Relaxed crystal structures

PtAg5 (P-62m), relaxed in r2SCAN:
{"group": "P-62m", "cell": {"a": 4.974, "c": 4.727}, "sites": [["Pt", "1a", 0, 0, 0], ["Ag", "2c", "1/3", "2/3", 0], ["Ag", "3g", 0.3275, 0, 0.5]]}

WPt8 (I4/mmm), relaxed in r2SCAN:
{"group": "I4/mmm", "cell": {"a": 8.386, "c": 3.908}, "sites": [["W", "2a", 0, 0, 0], ["Pt", "8h", 0.3392, 0.3392, 0], ["Pt", "8i", 0.3284, 0, 0]]}

Pt2Cu (Pnma), relaxed in r2SCAN:
{"group": "Pnma", "cell": {"a": 7.664, "b": 2.731, "c": 8.144}, "sites": [["Pt", "4c", 0.1205, 0.25, 0.2399], ["Pt", "4c", 0.1293, 0.25, 0.5809], ["Cu", "4c", 0.1251, 0.25, 0.9166]]}

CrPt2 (I4/mmm), relaxed in r2SCAN:
{"group": "I4/mmm", "cell": {"a": 2.745, "c": 11.587}, "sites": [["Cr", "2a", 0, 0, 0], ["Pt", "4e", 0, 0, 0.342]]}

CoPt8 (I4/mmm), relaxed in r2SCAN:
{"group": "I4/mmm", "cell": {"a": 8.305, "c": 3.9}, "sites": [["Co", "2a", 0, 0, 0], ["Pt", "8h", 0.3375, 0.3375, 0], ["Pt", "8i", 0.3289, 0, 0]]}
